Relaxed structures: P63/mmc GaS(0001) on R-3c Al2O3(0001)

7 cells of GaS(0001) on 4 of Al2O3(0001), with [1-540] along [1-210]; the film is strained by +0.3% and +0.3% in the plane and +0.1% along its normal. The learned potential PET-MAD placed the film on the substrate, for up to three pairs of terminations. DFT then relaxed up to 6 Å on each side of the interface, with the rest of the substrate held and the rest of the film rigid, and the same atoms of each slab alone.

The interface (64 Al, 42 Ga, 96 O and 42 S atoms), relaxed in r2SCAN+rVV10:
244
Lattice="9.4981 0 0 -4.7491 8.2256 0 0 0 51.84" pbc="T T F"
Al 0.001 2.742 6.759
Al 4.75 2.742 6.759
Al -2.374 6.855 6.759
Al 2.375 6.855 6.759
O 3.249 0.062 6.951
O 7.999 0.062 6.951
O 0.804 1.268 6.951
O 5.553 1.268 6.951
O 3.071 2.781 6.951
O 7.82 2.781 6.951
O 0.875 4.175 6.951
O 5.624 4.175 6.951
O -1.571 5.381 6.951
O 3.178 5.381 6.951
O 0.697 6.894 6.951
O 5.446 6.894 6.951
Al 2.375 1.37 7.834
Al 7.124 1.37 7.834
Al 0 5.483 7.834
Al 4.749 5.483 7.834
Al 0 0 8.097
Al 4.749 0 8.097
Al -2.374 4.112 8.097
Al 2.375 4.112 8.097
O 1.637 0.089 9.098
O 6.386 0.089 9.098
O 3.853 1.371 9.099
O 8.602 1.371 9.099
O 1.634 2.649 9.097
O 6.383 2.649 9.097
O -0.737 4.202 9.098
O 4.012 4.202 9.098
O 1.478 5.484 9.099
O 6.227 5.484 9.099
O -0.74 6.762 9.097
O 4.009 6.762 9.097
Al 0 2.741 9.973
Al 4.749 2.741 9.973
Al -2.375 6.854 9.973
Al 2.375 6.854 9.973
Al 2.374 1.371 10.43
Al 7.123 1.371 10.43
Al 0 5.484 10.43
Al 4.749 5.484 10.43
O 0.727 1.482 11.275
O 5.476 1.482 11.275
O -1.454 2.742 11.275
O 3.295 2.742 11.275
O 0.727 4.001 11.275
O 5.476 4.001 11.275
O -1.647 5.595 11.275
O 3.102 5.595 11.275
O -3.829 6.855 11.275
O 0.92 6.855 11.275
O -1.647 8.114 11.275
O 3.102 8.114 11.275
Al 0 0 12.113
Al 4.749 0 12.113
Al -2.375 4.113 12.113
Al 2.375 4.113 12.113
Al 0 2.742 12.596
Al 4.749 2.742 12.596
Al -2.375 6.855 12.596
Al 2.374 6.855 12.596
O 1.454 0 13.434
O 6.203 0 13.434
O -0.727 1.26 13.434
O 4.022 1.26 13.434
O 1.647 2.853 13.434
O 6.396 2.853 13.434
O -0.92 4.113 13.434
O 3.829 4.113 13.434
O -3.102 5.372 13.434
O 1.647 5.372 13.434
O -0.727 6.966 13.434
O 4.022 6.966 13.434
Al 2.374 1.371 14.272
Al 7.124 1.371 14.272
Al 0 5.484 14.272
Al 4.749 5.484 14.272
Al 0 0 14.755
Al 4.749 0 14.755
Al -2.375 4.113 14.755
Al 2.375 4.113 14.755
O 3.102 0.111 15.592
O 7.851 0.111 15.592
O 0.92 1.371 15.592
O 5.669 1.371 15.592
O 3.102 2.631 15.592
O 7.851 2.631 15.592
O 0.727 4.224 15.592
O 5.476 4.224 15.592
O -1.454 5.484 15.592
O 3.295 5.484 15.592
O 0.727 6.743 15.592
O 5.476 6.743 15.592
Al 0 2.742 16.431
Al 4.749 2.742 16.431
Al -2.375 6.855 16.431
Al 2.374 6.855 16.431
Al 2.374 1.371 16.913
Al 7.124 1.371 16.913
Al 0 5.484 16.913
Al 4.749 5.484 16.913
O -0.727 1.482 17.751
O 4.022 1.482 17.751
O 1.454 2.742 17.751
O 6.203 2.742 17.751
O -0.727 4.001 17.751
O 4.022 4.001 17.751
O -3.102 5.595 17.751
O 1.647 5.595 17.751
O -0.92 6.855 17.751
O 3.829 6.855 17.751
O -3.102 8.114 17.751
O 1.647 8.114 17.751
Al -0.005 0.013 18.604
Al 2.375 4.113 18.58
Al 7.115 4.102 18.604
Al 0.014 8.224 18.605
Al -2.374 6.855 19.021
Al -0.001 2.743 19.064
Al 4.749 2.741 19.066
Al 2.376 6.854 19.066
O 8.033 0.007 19.931
O 0.734 1.273 19.923
O 5.49 1.267 19.931
O 3.106 2.833 19.907
O 7.851 2.838 19.931
O 0.898 4.121 19.905
O 5.654 4.114 19.922
O 3.122 5.386 19.905
O 0.735 6.952 19.922
O -1.645 5.42 19.964
O -3.982 6.938 19.964
O -1.497 8.204 19.965
Al 2.375 1.388 20.929
Al 0.015 5.477 20.929
Al 4.735 5.474 20.932
Al 7.123 1.369 20.95
Al 4.77 0.008 21.215
Al 9.483 0.012 21.215
Al 2.375 4.114 21.151
Al 7.119 4.091 21.214
Al -2.374 6.855 21.935
O 1.695 2.71 22.038
O 3.929 4.222 22.04
O 1.5 5.405 22.04
O 1.569 0.116 22.079
O 6.334 0.085 22.104
O 3.893 1.335 22.078
O 8.633 1.327 22.101
O 6.407 2.697 22.103
O -0.793 4.187 22.076
O 6.242 5.412 22.08
O -0.683 6.812 22.079
O 4.023 6.817 22.079
Al 0.038 2.739 22.369
Al 4.734 2.776 22.387
Al 2.354 6.822 22.386
S 3.757 0.16 25.011
S 7.157 1.359 25.025
S 0.977 2.542 25.02
S 4.471 3.641 25.016
S -1.682 4.904 25.011
S 1.772 6.121 25.018
S 5.147 7.241 25.008
Ga -0.337 0.933 26.101
Ga 3.069 2.096 26.06
Ga 6.524 3.307 26.1
Ga 0.339 4.528 26.058
Ga 3.813 5.679 26.055
Ga -2.342 6.844 26.109
Ga 1.036 8.065 26.102
Ga -0.306 0.966 28.527
Ga 3.076 2.143 28.512
Ga 6.481 3.319 28.527
Ga 0.378 4.503 28.512
Ga 3.771 5.659 28.511
Ga -2.341 6.843 28.529
Ga 1.05 8.02 28.528
S 3.765 0.184 29.587
S 7.157 1.359 29.587
S 1.051 2.535 29.587
S 4.443 3.71 29.587
S -1.663 4.885 29.587
S 1.729 6.06 29.587
S 5.122 7.235 29.587
S -0.305 0.965 32.75
S 3.087 2.14 32.75
S 6.479 3.315 32.75
S 0.374 4.49 32.75
S 3.766 5.665 32.75
S -2.34 6.84 32.75
S 1.052 8.015 32.75
Ga 3.765 0.181 33.821
Ga 7.157 1.357 33.821
Ga 1.052 2.532 33.821
Ga 4.444 3.707 33.821
Ga -1.662 4.882 33.821
Ga 1.73 6.057 33.821
Ga 5.122 7.232 33.821
Ga 3.766 0.182 36.26
Ga 7.158 1.357 36.26
Ga 1.052 2.532 36.26
Ga 4.444 3.707 36.26
Ga -1.662 4.882 36.26
Ga 1.731 6.057 36.26
Ga 5.123 7.232 36.26
S -0.304 0.966 37.328
S 3.088 2.141 37.328
S 6.48 3.316 37.328
S 0.374 4.491 37.328
S 3.767 5.666 37.328
S -2.339 6.841 37.328
S 1.053 8.016 37.328
S 3.765 0.181 40.494
S 7.157 1.357 40.494
S 1.052 2.532 40.494
S 4.444 3.707 40.494
S -1.662 4.882 40.494
S 1.73 6.057 40.494
S 5.122 7.232 40.494
Ga -0.303 0.965 41.564
Ga 3.089 2.14 41.564
Ga 6.481 3.315 41.564
Ga 0.375 4.49 41.564
Ga 3.767 5.665 41.564
Ga -2.339 6.84 41.564
Ga 1.054 8.015 41.564
Ga -0.303 0.964 44.01
Ga 3.089 2.139 44.01
Ga 6.481 3.314 44.01
Ga 0.375 4.489 44.01
Ga 3.767 5.665 44.01
Ga -2.339 6.84 44.01
Ga 1.054 8.015 44.01
S 3.768 0.182 45.085
S 7.16 1.357 45.085
S 1.054 2.532 45.085
S 4.446 3.707 45.085
S -1.66 4.882 45.085
S 1.732 6.057 45.085
S 5.125 7.232 45.085

The strained slab of P63/mmc GaS(0001) alone (42 Ga and 42 S atoms), relaxed in r2SCAN+rVV10:
84
Lattice="9.4981 0 0 -4.7491 8.2256 0 0 0 33.6" pbc="T T F"
S 3.772 0.182 6.755
S 7.165 1.357 6.755
S 1.059 2.532 6.755
S 4.451 3.707 6.755
S -1.655 4.882 6.755
S 1.737 6.057 6.755
S 5.129 7.232 6.755
Ga -0.299 0.964 7.829
Ga 3.094 2.139 7.829
Ga 6.486 3.314 7.829
Ga 0.38 4.489 7.829
Ga 3.772 5.664 7.829
Ga -2.334 6.839 7.829
Ga 1.058 8.014 7.829
Ga -0.299 0.963 10.277
Ga 3.094 2.138 10.277
Ga 6.486 3.313 10.277
Ga 0.38 4.488 10.277
Ga 3.772 5.663 10.277
Ga -2.334 6.838 10.277
Ga 1.058 8.014 10.277
S 3.77 0.18 11.346
S 7.162 1.356 11.346
S 1.056 2.531 11.346
S 4.449 3.706 11.346
S -1.657 4.881 11.346
S 1.735 6.056 11.346
S 5.127 7.231 11.346
S -0.3 0.961 14.509
S 3.093 2.136 14.509
S 6.485 3.311 14.509
S 0.379 4.486 14.509
S 3.771 5.662 14.509
S -2.335 6.837 14.509
S 1.057 8.012 14.509
Ga 3.771 0.178 15.58
Ga 7.163 1.353 15.58
Ga 1.057 2.528 15.58
Ga 4.449 3.703 15.58
Ga -1.657 4.878 15.58
Ga 1.735 6.053 15.58
Ga 5.127 7.228 15.58
Ga 3.771 0.178 18.019
Ga 7.163 1.353 18.019
Ga 1.057 2.528 18.019
Ga 4.45 3.703 18.019
Ga -1.656 4.878 18.019
Ga 1.736 6.053 18.019
Ga 5.128 7.228 18.019
S -0.299 0.962 19.088
S 3.094 2.137 19.088
S 6.486 3.312 19.088
S 0.38 4.487 19.088
S 3.772 5.662 19.088
S -2.334 6.837 19.088
S 1.058 8.012 19.088
S 3.771 0.178 22.253
S 7.163 1.353 22.253
S 1.057 2.528 22.253
S 4.449 3.703 22.253
S -1.657 4.878 22.253
S 1.735 6.053 22.253
S 5.128 7.228 22.253
Ga -0.298 0.961 23.323
Ga 3.094 2.136 23.323
Ga 6.486 3.311 23.323
Ga 0.38 4.486 23.323
Ga 3.773 5.661 23.323
Ga -2.333 6.836 23.323
Ga 1.059 8.011 23.323
Ga -0.298 0.96 25.769
Ga 3.094 2.135 25.769
Ga 6.487 3.311 25.769
Ga 0.381 4.486 25.769
Ga 3.773 5.661 25.769
Ga -2.333 6.836 25.769
Ga 1.059 8.011 25.769
S 3.773 0.178 26.845
S 7.165 1.353 26.845
S 1.059 2.528 26.845
S 4.451 3.703 26.845
S -1.655 4.878 26.845
S 1.738 6.053 26.845
S 5.13 7.229 26.845
